Relaxed crystal structures

Y3MnAu5 (R-3), relaxed in PBE:
{"group": "R-3", "cell": {"a": 8.553, "c": 18.232}, "sites": [["Y", "18f", 0.0107, 0.2903, 0.0991], ["Mn", "6c", 0, 0, 0.3468], ["Au", "3a", 0, 0, 0], ["Au", "3b", 0, 0, 0.5], ["Au", "6c", 0, 0, 0.1995], ["Au", "18f", 0.0038, 0.385, 0.937]]}

Y2MnTe4 (Fd-3m), relaxed in PBE:
{"group": "Fd-3m", "origin": 2, "cell": {"a": 12.443}, "sites": [["Mn", "8a", 0.125, 0.125, 0.125], ["Y", "16d", 0.5, 0.5, 0.5], ["Te", "32e", 0.252, 0.252, 0.252]]}

Y2CrTe4 (Fd-3m), relaxed in PBE:
{"group": "Fd-3m", "origin": 2, "cell": {"a": 12.423}, "sites": [["Cr", "8a", 0.125, 0.125, 0.125], ["Y", "16d", 0.5, 0.5, 0.5], ["Te", "32e", 0.2518, 0.2518, 0.2518]]}

Y2CrTe4 (P2/m), relaxed in PBE:
{"group": "P2/m", "cell": {"a": 7.337, "b": 4.326, "c": 7.168, "beta": 107.96}, "sites": [["Y", "1a", 0, 0, 0], ["Y", "1e", 0.5, 0.5, 0], ["Cr", "1f", 0, 0.5, 0.5], ["Te", "2m", 0.2494, 0, 0.7263], ["Te", "2n", 0.7535, 0.5, 0.7345]]}

Li3Y2MnAs4 (P-3m1), relaxed in PBE:
{"group": "P-3m1", "cell": {"a": 8.345, "c": 6.796}, "sites": [["Y", "1a", 0, 0, 0], ["Y", "3e", 0.5, 0, 0], ["Mn", "2d", "1/3", "2/3", 0.3715], ["Li", "6i", 0.1659, 0.8341, 0.6268], ["As", "2d", "1/3", "2/3", 0.7418], ["As", "6i", 0.1704, 0.8296, 0.2429]]}

Li2Y3Mn2Te8 (R-3m), relaxed in PBE:
{"group": "R-3m", "cell": {"a": 8.808, "c": 21.732}, "sites": [["Y", "9d", 0.5, 0, 0.5], ["Mn", "6c", 0, 0, 0.3755], ["Li", "6c", 0, 0, 0.058], ["Te", "6c", 0, 0, 0.2486], ["Te", "18h", 0.1682, 0.8318, 0.0873]]}

Y3Mn3Te8 (R-3m), relaxed in PBE:
{"group": "R-3m", "cell": {"a": 8.627, "c": 21.331}, "sites": [["Y", "9d", 0.5, 0, 0.5], ["Mn", "6c", 0, 0, 0.3762], ["Mn", "3a", 0, 0, 0], ["Te", "6c", 0, 0, 0.2495], ["Te", "18h", 0.1578, 0.8422, 0.0778]]}

Y3MnTe6 (R3), relaxed in PBE:
{"group": "R3", "cell": {"a": 7.536, "c": 20.455}, "sites": [["Mn", "3a", 0, 0, 0.342], ["Y", "3a", 0, 0, 0.1565], ["Y", "3a", 0, 0, 0.6578], ["Y", "3a", 0, 0, 0.8433], ["Te", "9b", 0.3095, 0.0136, 0.2572], ["Te", "9b", 0.0226, 0.694, 0.4172]]}

Li2Y3Mn2Te8 (P-3m1), relaxed in PBE:
{"group": "P-3m1", "cell": {"a": 8.661, "c": 7.172}, "sites": [["Y", "3e", 0.5, 0, 0], ["Li", "1a", 0, 0, 0], ["Li", "1b", 0, 0, 0.5], ["Mn", "2d", "1/3", "2/3", 0.3769], ["Te", "2d", "1/3", "2/3", 0.7511], ["Te", "6i", 0.1654, 0.8346, 0.251]]}

K2Y3Mn2Te8 (P-3m1), relaxed in PBE:
{"group": "P-3m1", "cell": {"a": 9.196, "c": 7.386}, "sites": [["Y", "3e", 0.5, 0, 0], ["K", "1a", 0, 0, 0], ["K", "1b", 0, 0, 0.5], ["Mn", "2d", "1/3", "2/3", 0.3949], ["Te", "2d", "1/3", "2/3", 0.7635], ["Te", "6i", 0.1818, 0.8182, 0.2394]]}
